Relaxed structures: Fm-3m SrTe(100) on Fm-3m PbSe(100)

4 cells of SrTe(100) on 5 of PbSe(100), with [01-1] along [01-3]; the film is strained by +2.9% and +2.9% in the plane and −0.7% along its normal. The learned potential PET-MAD placed the film on the substrate, for up to three pairs of terminations. DFT then relaxed up to 6 Å on each side of the interface, with the rest of the substrate held and the rest of the film rigid, and the same atoms of each slab alone.

The interface (40 Pb, 40 Se, 24 Sr and 24 Te atoms), relaxed in r2SCAN+rVV10:
128
Lattice="4.3452 8.6904 0 -8.6904 4.3452 0 0 0 56" pbc="T T F"
Se -4.348 4.338 7.348
Se -0.002 4.338 7.348
Se -4.348 8.683 7.348
Se -0.003 8.683 7.348
Se -4.348 13.028 7.348
Pb -2.178 2.171 7.368
Pb -6.523 6.516 7.368
Pb -2.178 6.516 7.368
Pb 2.167 6.516 7.368
Pb -2.178 10.861 7.368
Pb -4.349 4.345 10.245
Pb -0.003 4.345 10.245
Pb -4.349 8.69 10.245
Pb -0.003 8.69 10.245
Pb 4.342 8.69 10.245
Se -2.177 2.169 10.253
Se -6.522 6.514 10.253
Se -2.177 6.514 10.253
Se 2.168 6.514 10.253
Se -2.177 10.859 10.253
Se 0 0 13.455
Pb -2.173 2.173 13.455
Se -4.345 4.345 13.455
Se 0 4.345 13.455
Pb -6.518 6.518 13.455
Pb -2.173 6.518 13.455
Pb 2.173 6.518 13.455
Se -4.345 8.69 13.455
Se 0 8.69 13.455
Pb -2.173 10.863 13.455
Pb 0 0 16.527
Se -2.173 2.173 16.527
Pb -4.345 4.345 16.527
Pb 0 4.345 16.527
Se -6.518 6.518 16.527
Se -2.173 6.518 16.527
Se 2.173 6.518 16.527
Pb -4.345 8.69 16.527
Pb 0 8.69 16.527
Se -2.173 10.863 16.527
Se 0 0 19.6
Pb -2.173 2.173 19.6
Se -4.345 4.345 19.6
Se 0 4.345 19.6
Pb -6.518 6.518 19.6
Pb -2.173 6.518 19.6
Pb 2.173 6.518 19.6
Se -4.345 8.69 19.6
Se 0 8.69 19.6
Pb -2.173 10.863 19.6
Pb 0 0 22.672
Se -2.173 2.173 22.672
Pb -4.345 4.345 22.672
Pb 0 4.345 22.672
Se -6.518 6.518 22.672
Se -2.173 6.518 22.672
Se 2.173 6.518 22.672
Pb -4.345 8.69 22.672
Pb 0 8.69 22.672
Se -2.173 10.863 22.672
Pb -2.15 2.162 25.768
Se 0.017 4.302 25.847
Pb -6.542 6.416 25.809
Pb -2.105 6.524 25.794
Pb 2.086 6.545 25.839
Se -4.384 8.686 25.819
Se -0.009 8.749 25.801
Se 4.293 8.66 25.781
Pb -2.183 10.915 25.846
Se -4.294 4.337 25.86
Pb -4.385 8.629 28.611
Se -2.11 6.628 28.68
Pb 0.205 4.167 28.844
Pb -4.052 4.487 28.821
Se -6.49 6.346 28.754
Se 2.028 6.505 28.848
Pb -0.089 8.93 28.847
Se -2.289 10.883 28.791
Se -2.133 2.192 28.93
Pb 4.219 8.53 28.865
Sr 0.524 6.676 32.041
Sr -1.761 2.366 32.106
Te 1.508 3.521 32.114
Sr -6.095 4.59 32.053
Te -2.888 5.56 32.117
Te 3.79 7.842 32.104
Te -0.587 9.868 32.101
Sr -3.83 8.885 32.179
Te -1.718 2.352 35.418
Sr 1.524 3.453 35.404
Te -6.066 4.525 35.378
Sr -2.809 5.595 35.402
Te 0.464 6.703 35.378
Sr 3.723 7.81 35.412
Te -3.886 8.881 35.41
Sr -0.608 9.948 35.406
Sr -1.714 2.357 38.711
Te 1.545 3.443 38.711
Sr -6.059 4.529 38.711
Te -2.8 5.616 38.711
Sr 0.459 6.702 38.711
Te 3.717 7.788 38.711
Sr -3.887 8.875 38.711
Te -0.628 9.961 38.711
Te -1.714 2.357 42.027
Sr 1.545 3.443 42.027
Te -6.059 4.529 42.027
Sr -2.8 5.616 42.027
Te 0.459 6.702 42.027
Sr 3.717 7.788 42.027
Te -3.887 8.875 42.027
Sr -0.628 9.961 42.027
Te 1.544 3.447 45.312
Te -2.801 5.619 45.312
Te 3.717 7.792 45.312
Te -0.628 9.964 45.312
Sr -1.707 2.361 45.352
Sr -6.052 4.534 45.352
Sr 0.466 6.706 45.352
Sr -3.88 8.879 45.352
Sr 1.546 3.442 48.543
Sr -2.799 5.615 48.543
Sr 3.718 7.788 48.543
Sr -0.627 9.96 48.543
Te -1.716 2.358 48.665
Te -6.061 4.53 48.665
Te 0.456 6.703 48.665
Te -3.889 8.875 48.665

The strained slab of Fm-3m SrTe(100) alone (24 Sr and 24 Te atoms), relaxed in r2SCAN+rVV10:
48
Lattice="4.3452 8.6904 0 -8.6904 4.3452 0 0 0 30.24" pbc="T T F"
Te 1.547 3.444 6.825
Te -2.798 5.617 6.825
Te 3.719 7.789 6.825
Te -0.626 9.962 6.825
Sr -1.709 2.355 6.946
Sr -6.054 4.528 6.946
Sr 0.463 6.7 6.946
Sr -3.882 8.873 6.946
Sr 1.55 3.443 10.137
Sr -2.796 5.616 10.137
Sr 3.722 7.789 10.137
Sr -0.623 9.961 10.137
Te -1.711 2.36 10.177
Te -6.057 4.533 10.177
Te 0.461 6.705 10.177
Te -3.884 8.878 10.177
Sr -1.71 2.357 13.461
Te 1.549 3.443 13.461
Sr -6.055 4.53 13.461
Te -2.796 5.616 13.461
Sr 0.463 6.702 13.461
Te 3.722 7.789 13.461
Sr -3.882 8.875 13.461
Te -0.624 9.961 13.461
Te -1.71 2.357 16.777
Sr 1.549 3.443 16.777
Te -6.055 4.53 16.777
Sr -2.796 5.616 16.777
Te 0.463 6.702 16.777
Sr 3.722 7.789 16.777
Te -3.882 8.875 16.777
Sr -0.624 9.961 16.777
Sr -1.703 2.361 20.102
Te 1.549 3.447 20.062
Sr -6.048 4.534 20.102
Te -2.797 5.62 20.062
Sr 0.47 6.707 20.102
Te 3.721 7.792 20.062
Sr -3.875 8.879 20.102
Te -0.624 9.965 20.062
Sr 1.55 3.443 23.293
Sr -2.795 5.615 23.293
Sr 3.723 7.788 23.293
Sr -0.623 9.96 23.293
Te -1.712 2.358 23.415
Te -6.057 4.53 23.415
Te 0.461 6.703 23.415
Te -3.885 8.876 23.415
